Relaxed structures from a DFT study of these cases:
- Ti on Si's site in Mo3Si (Pm-3n)
- Ti on Mo's site in Mo3Si (Pm-3n)

They can include metastable forms and reference structures, such as a clean host or a free molecule. Learned potentials proposed many of the starting structures, and made any amorphous part.

A periodic cell (Mo162Si53Ti), relaxed in r2SCAN:
216
Lattice="14.6531 0 0 0 14.6531 0 0 0 14.6531" pbc="T T T"
Ti 0 0 0
Si 4.908 0 0
Si 9.745 0 0
Mo 3.664 2.437 0
Mo 6.107 2.445 0
Mo 8.546 2.445 0
Mo 10.989 2.437 0
Mo 1.225 2.48 0
Mo 13.428 2.48 0
Si 0 4.908 0
Si 4.886 4.883 0
Si 9.767 4.883 0
Mo 1.226 7.327 0
Mo 3.669 7.327 0
Mo 6.107 7.327 0
Mo 8.546 7.327 0
Mo 10.984 7.327 0
Mo 13.427 7.327 0
Si 0 9.745 0
Si 4.886 9.77 0
Si 9.767 9.77 0
Mo 1.225 12.173 0
Mo 3.664 12.216 0
Mo 6.107 12.209 0
Mo 8.546 12.209 0
Mo 10.989 12.216 0
Mo 13.428 12.173 0
Mo 2.48 0 1.225
Mo 7.327 0 1.226
Mo 12.173 0 1.225
Mo 2.45 4.891 1.224
Mo 7.327 4.886 1.221
Mo 12.203 4.891 1.224
Mo 2.45 9.762 1.224
Mo 7.327 9.767 1.221
Mo 12.203 9.762 1.224
Mo 4.891 1.224 2.45
Mo 9.762 1.224 2.45
Si 2.444 2.444 2.444
Si 7.327 2.443 2.443
Si 12.209 2.444 2.444
Mo 0 3.664 2.437
Mo 4.886 3.664 2.443
Mo 9.767 3.664 2.443
Mo 0 6.107 2.445
Mo 4.887 6.105 2.443
Mo 9.766 6.105 2.443
Si 2.443 7.327 2.443
Si 7.327 7.327 2.443
Si 12.21 7.327 2.443
Mo 0 8.546 2.445
Mo 4.887 8.548 2.443
Mo 9.766 8.548 2.443
Mo 0 10.989 2.437
Mo 4.886 10.99 2.443
Mo 9.767 10.99 2.443
Si 2.444 12.209 2.444
Si 7.327 12.21 2.443
Si 12.209 12.209 2.444
Mo 4.891 13.429 2.45
Mo 9.762 13.429 2.45
Mo 0 1.225 2.48
Mo 0 13.428 2.48
Mo 2.437 0 3.664
Mo 7.327 0 3.669
Mo 12.216 0 3.664
Mo 2.443 4.886 3.664
Mo 7.327 4.884 3.663
Mo 12.21 4.886 3.664
Mo 2.443 9.767 3.664
Mo 7.327 9.769 3.663
Mo 12.21 9.767 3.664
Si 0 0 4.908
Si 4.883 0 4.886
Si 9.77 0 4.886
Mo 1.224 2.45 4.891
Mo 3.664 2.443 4.886
Mo 6.105 2.443 4.887
Mo 8.548 2.443 4.887
Mo 10.99 2.443 4.886
Mo 13.429 2.45 4.891
Si 0 4.886 4.883
Si 4.885 4.885 4.885
Si 9.768 4.885 4.885
Mo 1.221 7.327 4.886
Mo 3.663 7.327 4.884
Mo 6.106 7.327 4.885
Mo 8.547 7.327 4.885
Mo 10.99 7.327 4.884
Mo 13.432 7.327 4.886
Si 0 9.767 4.883
Si 4.885 9.768 4.885
Si 9.768 9.768 4.885
Mo 1.224 12.203 4.891
Mo 3.664 12.21 4.886
Mo 6.105 12.21 4.887
Mo 8.548 12.21 4.887
Mo 10.99 12.21 4.886
Mo 13.429 12.203 4.891
Mo 2.445 0 6.107
Mo 7.327 0 6.107
Mo 12.209 0 6.107
Mo 2.443 4.887 6.105
Mo 7.327 4.885 6.106
Mo 12.21 4.887 6.105
Mo 2.443 9.766 6.105
Mo 7.327 9.768 6.106
Mo 12.21 9.766 6.105
Mo 0 1.226 7.327
Mo 4.886 1.221 7.327
Mo 9.767 1.221 7.327
Si 2.443 2.443 7.327
Si 7.327 2.443 7.327
Si 12.21 2.443 7.327
Mo 0 3.669 7.327
Mo 4.884 3.663 7.327
Mo 9.769 3.663 7.327
Mo 0 6.107 7.327
Mo 4.885 6.106 7.327
Mo 9.768 6.106 7.327
Si 2.443 7.327 7.327
Si 7.327 7.327 7.327
Si 12.21 7.327 7.327
Mo 0 8.546 7.327
Mo 4.885 8.547 7.327
Mo 9.768 8.547 7.327
Mo 0 10.984 7.327
Mo 4.884 10.99 7.327
Mo 9.769 10.99 7.327
Si 2.443 12.21 7.327
Si 7.327 12.21 7.327
Si 12.21 12.21 7.327
Mo 0 13.427 7.327
Mo 4.886 13.432 7.327
Mo 9.767 13.432 7.327
Mo 2.445 0 8.546
Mo 7.327 0 8.546
Mo 12.209 0 8.546
Mo 2.443 4.887 8.548
Mo 7.327 4.885 8.547
Mo 12.21 4.887 8.548
Mo 2.443 9.766 8.548
Mo 7.327 9.768 8.547
Mo 12.21 9.766 8.548
Si 0 0 9.745
Si 4.883 0 9.767
Si 9.77 0 9.767
Mo 1.224 2.45 9.762
Mo 3.664 2.443 9.767
Mo 6.105 2.443 9.766
Mo 8.548 2.443 9.766
Mo 10.99 2.443 9.767
Mo 13.429 2.45 9.762
Si 0 4.886 9.77
Si 4.885 4.885 9.768
Si 9.768 4.885 9.768
Mo 1.221 7.327 9.767
Mo 3.663 7.327 9.769
Mo 6.106 7.327 9.768
Mo 8.547 7.327 9.768
Mo 10.99 7.327 9.769
Mo 13.432 7.327 9.767
Si 0 9.767 9.77
Si 4.885 9.768 9.768
Si 9.768 9.768 9.768
Mo 1.224 12.203 9.762
Mo 3.664 12.21 9.767
Mo 6.105 12.21 9.766
Mo 8.548 12.21 9.766
Mo 10.99 12.21 9.767
Mo 13.429 12.203 9.762
Mo 2.437 0 10.989
Mo 7.327 0 10.984
Mo 12.216 0 10.989
Mo 2.443 4.886 10.99
Mo 7.327 4.884 10.99
Mo 12.21 4.886 10.99
Mo 2.443 9.767 10.99
Mo 7.327 9.769 10.99
Mo 12.21 9.767 10.99
Mo 0 1.225 12.173
Mo 4.891 1.224 12.203
Mo 9.762 1.224 12.203
Si 2.444 2.444 12.209
Si 7.327 2.443 12.21
Si 12.209 2.444 12.209
Mo 0 3.664 12.216
Mo 4.886 3.664 12.21
Mo 9.767 3.664 12.21
Mo 0 6.107 12.209
Mo 4.887 6.105 12.21
Mo 9.766 6.105 12.21
Si 2.443 7.327 12.21
Si 7.327 7.327 12.21
Si 12.21 7.327 12.21
Mo 0 8.546 12.209
Mo 4.887 8.548 12.21
Mo 9.766 8.548 12.21
Mo 0 10.989 12.216
Mo 4.886 10.99 12.21
Mo 9.767 10.99 12.21
Si 2.444 12.209 12.209
Si 7.327 12.21 12.21
Si 12.209 12.209 12.209
Mo 0 13.428 12.173
Mo 4.891 13.429 12.203
Mo 9.762 13.429 12.203
Mo 2.48 0 13.428
Mo 7.327 0 13.427
Mo 12.173 0 13.428
Mo 2.45 4.891 13.429
Mo 7.327 4.886 13.432
Mo 12.203 4.891 13.429
Mo 2.45 9.762 13.429
Mo 7.327 9.767 13.432
Mo 12.203 9.762 13.429

A periodic cell (Mo161Si54Ti), relaxed in r2SCAN:
216
Lattice="14.6531 0 0 0 14.6531 0 0 0 14.6531" pbc="T T T"
Si 0.001 0 0.004
Si 4.883 0 0.004
Mo 1.218 2.444 0.002
Mo 3.666 2.444 0.002
Mo 8.548 2.442 0
Mo 10.99 2.442 0
Si 0 4.884 0.001
Si 4.884 4.884 0.001
Si 9.769 4.884 0
Mo 1.221 7.327 0.001
Mo 3.663 7.327 0.001
Mo 6.105 7.327 0
Mo 8.548 7.327 0
Mo 10.99 7.327 0
Mo 13.432 7.327 0
Si 0 9.769 0.001
Si 4.884 9.769 0.001
Si 9.769 9.769 0
Mo 1.218 12.209 0.002
Mo 3.666 12.209 0.002
Mo 8.548 12.211 0
Mo 10.99 12.211 0
Mo 2.442 0 1.239
Mo 7.333 0 1.218
Mo 12.205 0 1.218
Mo 2.442 4.882 1.223
Mo 7.327 4.885 1.221
Mo 12.211 4.885 1.221
Mo 2.442 9.771 1.223
Mo 7.327 9.769 1.221
Mo 12.211 9.769 1.221
Mo -0.001 1.222 2.441
Mo 4.885 1.222 2.441
Mo 9.769 1.221 2.442
Si 2.442 2.427 2.448
Si 7.326 2.442 2.442
Si 12.211 2.442 2.442
Mo 4.887 3.666 2.444
Mo 9.769 3.663 2.442
Mo 14.65 3.666 2.444
Mo 0 6.106 2.442
Mo 4.884 6.106 2.442
Mo 9.769 6.106 2.442
Si 2.442 7.327 2.443
Si 7.326 7.327 2.442
Si 12.211 7.327 2.442
Mo 0 8.547 2.442
Mo 4.884 8.547 2.442
Mo 9.769 8.547 2.442
Mo 4.887 10.987 2.444
Mo 9.769 10.99 2.442
Mo 14.65 10.987 2.444
Si 2.442 12.226 2.448
Si 7.326 12.211 2.442
Si 12.211 12.211 2.442
Mo -0.001 13.431 2.441
Mo 4.885 13.431 2.441
Mo 9.769 13.432 2.442
Ti 2.442 0 3.663
Mo 7.324 0 3.66
Mo 12.213 0 3.66
Mo 2.442 4.882 3.666
Mo 7.328 4.886 3.663
Mo 12.21 4.886 3.663
Mo 2.442 9.771 3.666
Mo 7.328 9.767 3.663
Mo 12.21 9.767 3.663
Si 0.015 0 4.879
Si 4.87 0 4.879
Si 9.769 0 4.884
Mo 1.22 2.443 4.886
Mo 3.664 2.443 4.886
Mo 6.109 2.445 4.883
Mo 8.549 2.442 4.884
Mo 10.989 2.442 4.884
Mo 13.429 2.445 4.883
Si 0 4.884 4.885
Si 4.884 4.884 4.885
Si 9.769 4.884 4.884
Mo 1.221 7.327 4.885
Mo 3.663 7.327 4.885
Mo 6.105 7.327 4.885
Mo 8.548 7.327 4.884
Mo 10.99 7.327 4.884
Mo 13.432 7.327 4.885
Si 0 9.769 4.885
Si 4.884 9.769 4.885
Si 9.769 9.769 4.884
Mo 1.22 12.21 4.886
Mo 3.664 12.21 4.886
Mo 6.109 12.208 4.883
Mo 8.549 12.211 4.884
Mo 10.989 12.211 4.884
Mo 13.429 12.208 4.883
Mo 2.442 0 6.087
Mo 7.324 0 6.104
Mo 12.213 0 6.104
Mo 2.442 4.89 6.108
Mo 7.327 4.885 6.106
Mo 12.211 4.885 6.106
Mo 2.442 9.763 6.108
Mo 7.327 9.768 6.106
Mo 12.211 9.768 6.106
Mo 4.886 1.224 7.325
Mo 9.769 1.221 7.325
Mo 14.652 1.224 7.325
Si 2.442 2.441 7.323
Si 7.326 2.442 7.326
Si 12.211 2.442 7.326
Mo -0.001 3.664 7.328
Mo 4.885 3.664 7.328
Mo 9.769 3.663 7.326
Mo 0 6.106 7.327
Mo 4.884 6.106 7.327
Mo 9.769 6.106 7.327
Si 2.442 7.327 7.329
Si 7.326 7.327 7.327
Si 12.211 7.327 7.327
Mo 0 8.547 7.327
Mo 4.884 8.547 7.327
Mo 9.769 8.547 7.327
Mo -0.001 10.989 7.328
Mo 4.885 10.989 7.328
Mo 9.769 10.99 7.326
Si 2.442 12.212 7.323
Si 7.326 12.211 7.326
Si 12.211 12.211 7.326
Mo 4.886 13.429 7.325
Mo 9.769 13.432 7.325
Mo 14.652 13.429 7.325
Mo 2.442 0 8.53
Mo 7.328 0 8.546
Mo 12.21 0 8.546
Mo 2.442 4.885 8.55
Mo 7.327 4.885 8.548
Mo 12.21 4.885 8.548
Mo 2.442 9.768 8.55
Mo 7.327 9.769 8.548
Mo 12.21 9.769 8.548
Si 0.004 0 9.765
Si 4.88 0 9.765
Si 9.769 0 9.768
Mo 1.221 2.442 9.768
Mo 3.663 2.442 9.768
Mo 6.105 2.441 9.769
Mo 8.547 2.442 9.768
Mo 10.99 2.442 9.768
Mo 13.432 2.441 9.769
Si 0 4.884 9.769
Si 4.885 4.884 9.769
Si 9.769 4.884 9.769
Mo 1.221 7.327 9.77
Mo 3.664 7.327 9.77
Mo 6.105 7.327 9.769
Mo 8.548 7.327 9.769
Mo 10.99 7.327 9.769
Mo 13.432 7.327 9.769
Si 0 9.769 9.769
Si 4.885 9.769 9.769
Si 9.769 9.769 9.769
Mo 1.221 12.211 9.768
Mo 3.663 12.211 9.768
Mo 6.105 12.212 9.769
Mo 8.547 12.211 9.768
Mo 10.99 12.211 9.768
Mo 13.432 12.212 9.769
Mo 2.442 0 10.99
Mo 7.325 0 10.989
Mo 12.212 0 10.989
Mo 2.442 4.883 10.991
Mo 7.327 4.884 10.99
Mo 12.211 4.884 10.99
Mo 2.442 9.77 10.991
Mo 7.327 9.769 10.99
Mo 12.211 9.769 10.99
Mo 0 1.221 12.211
Mo 4.884 1.221 12.211
Mo 9.769 1.222 12.209
Si 2.442 2.438 12.214
Si 7.326 2.442 12.21
Si 12.211 2.442 12.21
Mo 0.001 3.663 12.211
Mo 4.884 3.663 12.211
Mo 9.769 3.663 12.211
Mo 0 6.105 12.212
Mo 4.884 6.105 12.212
Mo 9.769 6.106 12.211
Si 2.442 7.327 12.211
Si 7.326 7.327 12.211
Si 12.211 7.327 12.211
Mo 0 8.548 12.212
Mo 4.884 8.548 12.212
Mo 9.769 8.547 12.211
Mo 0.001 10.99 12.211
Mo 4.884 10.99 12.211
Mo 9.769 10.99 12.211
Si 2.442 12.215 12.214
Si 7.326 12.211 12.21
Si 12.211 12.211 12.21
Mo 0 13.432 12.211
Mo 4.884 13.432 12.211
Mo 9.769 13.432 12.209
Mo 2.442 0 13.449
Mo 7.327 0 13.43
Mo 12.21 0 13.43
Mo 2.442 4.886 13.433
Mo 7.327 4.885 13.432
Mo 12.211 4.885 13.432
Mo 2.442 9.767 13.433
Mo 7.327 9.768 13.432
Mo 12.211 9.768 13.432
Si 9.769 0 14.651
Mo 6.106 2.443 14.651
Mo 13.431 2.443 14.651
Mo 6.106 12.21 14.651
Mo 13.431 12.21 14.651
